Relaxed point defects in BaCd4Al12Se9S12 (Fmm2)

Each is one defect in a periodic cell, named by the atoms that it adds and removes. Nearby atoms may have rearranged, and its site needn't be the most stable one. Unless it was free, the lattice is the bulk crystal's, which may come from another functional.

One Cd vacancy (Al24Ba2Cd7S24Se18), relaxed in r2SCAN:
75
Lattice="0 0 -10.6514 -11.5167 0 5.3257 0 15.2806 10.6514" pbc="T T T"
Ba -0.031 0 -10.456
S -1.745 1.805 -8.058
Se -7.946 0 -5.236
Se -0.056 0 -5.245
Se -3.797 3.701 -5.199
Ba -0.012 7.64 -4.842
Al -5.739 3.751 -3.731
Al -1.887 3.771 -3.672
S -1.785 5.768 -2.676
S -1.785 9.513 -2.676
S -9.624 1.81 -2.64
S -5.695 1.848 -2.564
S -1.883 1.922 -2.458
S -5.695 5.636 -2.527
Cd -7.554 0 -1.648
Al -11.499 1.877 -1.391
Al -3.805 1.907 -1.371
Al -7.606 5.695 -1.38
Se -7.735 7.64 0.017
Se -3.721 0 0.077
Se -7.631 3.746 0.101
Se -11.506 3.833 0.089
Se -3.812 3.866 0.13
Se -3.812 11.415 0.13
Cd -9.048 0 0.902
Cd -2.558 7.64 0.894
Cd -6.226 0 1.021
Cd -5.201 7.64 0.986
Al -9.572 3.839 1.556
Al -5.724 3.802 1.617
Al -1.879 3.777 1.606
Al -5.724 11.479 1.617
Al -1.879 11.504 1.606
S -9.632 5.771 2.64
S -9.632 9.509 2.64
S -1.745 13.476 2.593
S -9.539 1.919 2.734
S -5.78 1.891 2.802
S -1.882 5.659 2.824
S -1.882 9.621 2.824
S -5.78 13.389 2.802
S -5.737 5.655 2.854
S -5.737 9.626 2.854
Al -11.466 5.668 3.884
Al -11.466 9.613 3.884
Al -7.676 1.874 4.017
Al -3.805 5.663 3.986
Al -3.805 9.617 3.986
Al -7.676 13.407 4.017
Se -11.464 7.64 5.308
Se -11.448 3.772 5.441
Se -7.652 3.876 5.422
Se -3.67 7.64 5.352
Se -7.652 11.404 5.422
Se -11.448 11.509 5.441
Se -3.797 11.58 5.453
Cd -8.855 7.64 6.184
Cd -6.208 7.64 6.298
Al -9.527 3.786 6.946
Al -9.527 11.495 6.946
Al -5.739 11.53 6.92
Al -1.887 11.51 6.98
S -9.624 13.47 8.011
S -5.695 9.644 8.125
S -5.695 13.433 8.087
S -9.547 5.666 8.151
S -9.547 9.614 8.151
S -1.883 13.359 8.194
Al -7.606 9.586 9.272
Al -11.499 13.403 9.261
Al -3.805 13.374 9.28
Se -11.506 11.447 10.74
Se -7.631 11.535 10.752
Al -9.572 11.442 12.208
S -9.539 13.362 13.385
